Relaxed surfaces of MgGeAl2P4 (Pmn21)

Miller indices refer to the conventional cell with roughly a = 7.9 Å, b = 6.8 Å, c = 6.4 Å. A slab's termination, or an adsorbate's site, needn't be the most stable one. Unless it was free, the lattice is the bulk crystal's, which may come from another functional.

A (010) slab (8 Al, 4 Ge, 4 Mg and 16 P atoms), relaxed in r2SCAN:
32
Lattice="6.4151 0 0 0 7.9052 0 0 0 25.6625" pbc="T T F"
P 3.679 0 6.888
P 4.093 3.953 7.389
Mg 6.045 0 7.48
Ge 6.229 3.953 7.914
Al 3.316 1.833 8.266
Al 3.316 6.072 8.266
P 0.889 2.024 8.38
P 0.889 5.881 8.38
P 4.077 1.875 10.54
P 4.077 6.031 10.54
Al 0.037 1.971 10.631
Al 0.037 5.934 10.631
P 0.932 0 11.578
Ge 3.279 0 11.639
Mg 3.274 3.953 11.707
P 0.735 3.953 11.777
P 3.943 0 13.886
Mg 0.066 0 13.956
Ge 0.072 3.953 14.024
P 4.14 3.953 14.085
Al 3.245 1.982 15.032
Al 3.245 5.923 15.032
P 0.87 2.078 15.122
P 0.87 5.827 15.122
P 4.096 1.928 17.283
P 4.096 5.977 17.283
Al 0.108 2.119 17.396
Al 0.108 5.786 17.396
Ge 3.021 0 17.748
Mg 2.838 3.953 18.183
P 0.886 0 18.273
P 0.472 3.953 18.774

A (100) slab (8 Al, 4 Ge, 4 Mg and 16 P atoms), relaxed in r2SCAN with the first 16 atoms held:
32
Lattice="6.4151 0 0 0 6.7193 0 0 0 28.2572" pbc="T T F"
P 4.034 4.45 11.113
Al 3.205 2.237 11.198
Al 6.413 4.482 11.233
P 0.827 2.269 11.319
Ge 6.413 1.187 13.192
P 4.075 1.297 13.192
Mg 3.221 5.636 13.192
P 0.68 5.671 13.192
P 0.827 2.269 15.065
Al 3.205 2.237 15.186
Al 6.413 4.482 15.151
P 4.034 4.45 15.271
P 3.888 1.048 17.145
Mg 0.013 1.084 17.145
P 0.867 5.423 17.145
Ge 3.205 5.533 17.145
P 0.774 2.137 6.894
P 4.022 4.506 7.258
Al 2.856 2.519 7.699
Al 6.272 4.026 7.713
Mg 0.055 1.125 9.111
P 3.899 1.052 9.233
Ge 3.225 5.512 9.202
P 0.868 5.46 9.257
P 4.017 4.445 19.026
Al 3.25 2.207 19.135
Al 6.403 4.508 19.176
P 0.854 2.293 19.279
Ge 6.144 0.834 20.614
Mg 2.999 5.867 20.836
P 4.064 1.374 21.176
P 0.544 5.563 21.225

A (110) slab (8 Al, 4 Ge, 4 Mg and 16 P atoms), relaxed in r2SCAN:
32
Lattice="6.4151 0 0 0 10.375 0 0 0 23.6511" pbc="T T F"
P 0.604 2.415 7.044
Mg 3.031 2.09 7.482
P 4.05 10.21 7.485
Al 6.202 0.464 7.96
P 0.81 5.948 8.319
Ge 0.111 3.787 8.838
P 4.143 3.802 8.964
Al 3.006 5.816 8.967
P 0.922 9.494 9.492
Ge 3.267 9.655 9.565
P 4.096 7.522 10.049
Al 0.064 7.353 10.068
P 0.883 3.048 10.924
Al 3.271 2.915 11.01
Mg 0.088 0.659 11.335
P 3.945 0.655 11.367
P 0.737 6.708 12.284
Mg 3.295 6.704 12.316
Al 0.063 4.448 12.641
P 4.09 4.315 12.727
Al 3.271 0.011 13.583
P 0.889 10.216 13.602
Ge 0.059 8.083 14.086
P 4.13 8.244 14.159
Al 6.214 1.548 14.684
P 0.936 3.561 14.687
Ge 3.319 3.577 14.814
P 4.017 1.415 15.333
Al 2.994 6.899 15.691
Mg 6.238 5.273 16.169
P 0.842 7.529 16.166
P 3.811 4.948 16.607

A (210) slab (16 Al, 8 Ge, 8 Mg and 32 P atoms), relaxed in r2SCAN:
64
Lattice="6.4151 0 0 0 15.5913 0 0 0 25.8555" pbc="T T F"
P 0.776 3.075 6.851
P 0.552 6.875 7.114
P 0.822 14.461 7.103
P 0.759 10.663 7.189
Mg 2.979 6.79 7.547
Al 2.802 2.905 7.749
Al 2.945 10.73 7.845
Ge 2.882 14.567 7.791
Mg 0.11 1.068 8.197
P 4.11 12.698 8.233
Al 0.132 4.838 8.257
P 3.943 0.912 8.375
Ge 0.1 8.744 8.366
Al 0.12 12.605 8.378
P 4.106 4.729 8.457
P 4.124 8.845 8.488
P 0.901 4.682 10.541
Ge 3.234 4.768 10.632
P 0.871 8.815 10.578
P 0.86 0.92 10.691
Al 3.242 0.956 10.701
Al 3.24 8.679 10.704
Mg 3.293 12.638 10.726
P 0.739 12.667 10.694
P 4.089 2.902 11.712
Mg 0.071 6.724 11.745
Al 0.058 2.865 11.787
P 3.945 6.68 11.774
Al 0.062 10.658 11.788
Ge 0.066 14.629 11.788
P 4.096 10.548 11.891
P 4.139 14.702 11.87
P 0.932 10.469 13.986
P 0.888 14.622 13.965
P 0.738 2.899 14.082
Mg 3.279 2.855 14.11
P 0.882 6.678 14.143
Al 3.266 6.714 14.068
Ge 3.273 10.541 14.068
Al 3.269 14.513 14.067
Mg 0.085 12.532 15.13
Al 0.033 0.9 15.152
Ge 0.027 4.811 15.223
Al 0.035 8.623 15.154
P 4.067 8.659 15.165
P 3.947 12.503 15.161
P 4.078 0.764 15.277
P 4.109 4.897 15.315
P 0.916 0.734 17.368
P 0.898 4.85 17.398
Ge 3.308 0.835 17.49
P 0.736 8.667 17.48
Al 3.328 12.565 17.477
Al 3.34 4.741 17.598
P 0.902 12.472 17.622
Mg 3.318 8.511 17.659
Al 6.153 14.44 18.01
Al 6.009 6.674 18.107
Ge 6.09 10.603 18.065
Mg 6.187 2.789 18.309
P 3.76 2.704 18.742
P 3.967 14.507 18.667
P 4.03 10.709 18.752
P 3.984 6.504 19.005

A (230) slab (24 Al, 12 Ge, 12 Mg and 48 P atoms), relaxed in r2SCAN:
96
Lattice="6.4151 0 0 0 27.2585 0 0 0 26.0337" pbc="T T F"
P 4.031 7.285 7.03
P 0.831 2.927 7.13
P 0.586 9.908 7.093
P 4.14 0.608 7.299
Mg 3.014 9.512 7.463
Al 6.172 7.834 7.643
Al 3.06 2.605 7.747
Ge 6.293 1.009 7.815
P 3.731 24.278 8.84
P 0.898 6.241 8.928
Ge 3.247 6.366 8.972
P 0.798 13.157 9.013
P 4.049 17.513 9.012
Al 0.041 4.056 9.109
P 4.077 4.166 9.077
Ge 0.096 10.938 9.11
P 0.633 20.105 9.072
P 0.915 26.766 9.118
P 4.129 10.931 9.225
Al 3.354 26.523 9.162
Mg 6.113 24.51 9.344
Mg 3.081 19.758 9.448
Al 2.996 12.912 9.627
Al 6.209 18.018 9.584
P 0.917 16.404 10.847
Ge 3.263 16.568 10.945
Al 3.269 23.405 10.95
P 3.932 7.388 10.975
P 0.87 9.821 11.013
Al 0.058 14.189 11.014
P 4.089 14.376 11.016
P 4.083 0.506 11.086
Al 0.047 0.608 11.098
P 0.732 2.907 11.104
Mg 0.068 7.419 11.063
Al 3.252 9.682 11.073
Ge 0.054 21.054 11.094
Mg 3.281 2.905 11.161
P 4.122 21.185 11.241
P 0.877 23.233 11.155
Mg 0.075 17.562 12.95
P 4.08 24.5 12.932
P 0.942 26.585 12.861
Al 3.248 6.317 12.996
P 4.078 10.712 13.023
Al 0.052 10.807 12.998
P 3.931 17.588 12.973
Al 3.26 19.89 13.036
P 0.871 19.985 13.01
Al 0.04 24.381 13.038
Ge 3.286 26.663 12.969
Ge 0.078 4.034 13.065
P 0.872 6.198 13.102
P 0.724 13.11 13.061
Mg 3.282 13.136 13.084
P 4.149 4.112 13.173
P 0.914 9.512 14.793
Mg 0.073 0.534 14.873
P 3.939 0.532 14.93
Al 3.254 2.831 14.936
P 0.875 2.933 14.948
P 4.085 7.464 14.879
Ge 3.261 9.644 14.94
P 0.882 16.321 15.017
Al 3.266 16.509 15.02
P 4.077 20.876 15.021
Al 0.044 21.016 14.961
Mg 3.275 23.278 14.971
Al 0.061 7.293 15.084
Ge 0.055 14.129 15.089
P 0.725 23.31 15.059
P 4.125 14.293 15.187
Al 3.001 12.68 16.45
Al 6.203 17.786 16.407
Mg 6.288 10.939 16.586
Mg 2.906 6.187 16.689
P 0.921 19.766 16.809
P 4.123 3.932 16.916
Al 0.146 4.174 16.872
Ge 3.304 19.76 16.923
Al 3.248 26.641 16.925
P 3.841 10.593 16.962
P 0.841 13.184 17.022
P 4.005 17.54 17.021
P 0.87 26.531 16.956
Ge 0.04 24.331 17.062
P 4.106 24.457 17.105
P 0.523 6.42 17.193
Ge 3.085 2.43 18.219
Al 6.268 0.834 18.287
Al 2.965 22.864 18.39
Mg 6.222 21.185 18.57
P 0.933 2.831 18.735
P 4.039 0.512 18.904
P 3.793 20.79 18.94
P 0.823 23.412 19.004

A (120) slab (16 Al, 8 Ge, 8 Mg and 32 P atoms), relaxed in r2SCAN:
64
Lattice="6.4151 0 0 0 17.179 0 0 0 26.0497" pbc="T T F"
P 4.14 1.39 7.221
P 0.832 3.709 7.313
P 4.033 8.057 7.714
Ge 6.293 1.728 7.778
Al 3.061 3.324 7.894
P 0.617 10.633 8.079
P 3.721 14.825 8.33
Al 6.182 8.515 8.368
Mg 3.066 10.248 8.411
P 0.913 0.085 8.9
Mg 6.102 15.005 8.861
Al 3.35 17.018 8.913
Al 0.042 4.601 9.411
P 4.079 4.72 9.396
P 0.901 6.792 9.481
Ge 3.251 6.921 9.54
Ge 0.04 11.362 10.198
P 4.108 11.47 10.344
Al 3.26 13.712 10.323
P 0.866 13.517 10.501
P 4.08 0.84 10.971
Al 0.044 0.94 10.996
P 0.729 3.223 11.26
Mg 3.28 3.218 11.314
Mg 0.057 7.703 11.737
P 3.923 7.713 11.65
Al 3.244 9.995 11.994
P 0.862 10.088 11.974
P 4.074 14.558 12.424
Al 0.036 14.417 12.523
P 0.936 16.631 12.596
Ge 3.28 16.702 12.711
Ge 0.073 4.114 13.339
P 4.144 4.186 13.454
Al 3.243 6.4 13.527
P 0.866 6.259 13.626
P 4.069 10.729 14.075
Al 0.036 10.822 14.055
Mg 3.264 13.114 14.312
P 0.715 13.104 14.4
Mg 0.072 0.42 14.736
P 3.936 0.414 14.79
Al 3.251 2.698 15.054
P 0.872 2.797 15.079
P 4.074 7.299 15.549
Al 0.052 7.105 15.726
P 0.901 9.347 15.706
Ge 3.248 9.455 15.852
Ge 0.044 13.895 16.509
P 4.109 14.025 16.569
Al 3.249 16.216 16.639
P 0.872 16.096 16.654
P 4.12 3.553 17.15
Al 0.142 3.798 17.136
Mg 2.895 5.811 17.189
Mg 6.273 10.569 17.639
P 0.514 5.992 17.72
Al 2.974 12.302 17.681
P 3.825 10.184 17.971
Al 6.269 0.313 18.156
Ge 3.085 1.909 18.271
P 0.825 12.76 18.336
P 4.04 17.107 18.737
P 0.932 2.247 18.828

A (100) slab (16 Al, 8 Ge, 8 Mg and 32 P atoms), relaxed in r2SCAN:
64
Lattice="6.4151 0 0 0 13.4386 0 0 0 30.3366" pbc="T T F"
P 0.786 8.86 6.925
P 4.045 11.225 7.311
Al 2.838 9.287 7.761
Al 6.275 10.727 7.787
P 3.769 1.144 9.043
P 0.864 5.326 9.137
Mg 0.113 7.732 9.09
Ge 3.296 12.337 9.23
P 3.94 7.815 9.279
P 0.912 12.196 9.273
Mg 6.201 0.991 9.449
Ge 2.929 5.802 9.708
P 4.104 4.402 11.036
Al 3.233 2.154 11.087
P 4.078 11.208 11.135
Al 0.089 4.524 11.208
P 0.849 2.285 11.315
P 0.854 8.978 11.268
Al 3.244 9.015 11.274
Al 0.044 11.215 11.27
Ge 0.018 1.205 13.194
P 4.099 1.333 13.161
Mg 3.284 5.586 13.193
P 0.734 5.675 13.195
Ge 0.051 7.912 13.169
P 4.123 7.977 13.204
P 0.722 12.412 13.222
Mg 3.264 12.387 13.207
P 0.876 9.003 15.044
P 0.862 2.276 15.067
Al 3.239 2.227 15.172
Al 0.045 4.49 15.151
Al 3.253 8.948 15.185
Al 0.032 11.212 15.164
P 4.083 4.436 15.293
P 4.069 11.163 15.27
P 3.93 1.027 17.115
Mg 0.056 1.052 17.129
P 0.915 5.462 17.132
P 3.941 7.764 17.142
Mg 0.076 7.852 17.143
Ge 3.226 12.233 17.143
Ge 3.259 5.526 17.168
P 0.892 12.105 17.175
P 4.057 11.154 19.022
Al 3.252 2.224 19.067
Al 0.037 4.423 19.062
P 4.061 4.461 19.069
Al 3.297 8.915 19.129
P 0.87 2.231 19.201
Al 0.025 11.285 19.25
P 0.896 9.037 19.301
Ge 6.137 7.637 20.629
Mg 2.993 12.448 20.888
Ge 0.088 1.102 21.107
P 4.12 1.242 21.064
P 0.733 5.624 21.058
Mg 3.32 5.706 21.247
P 4.072 8.113 21.199
P 0.562 12.294 21.293
Al 3.068 2.712 22.55
Al 6.045 4.151 22.575
P 0.838 2.213 23.025
P 3.993 4.579 23.412
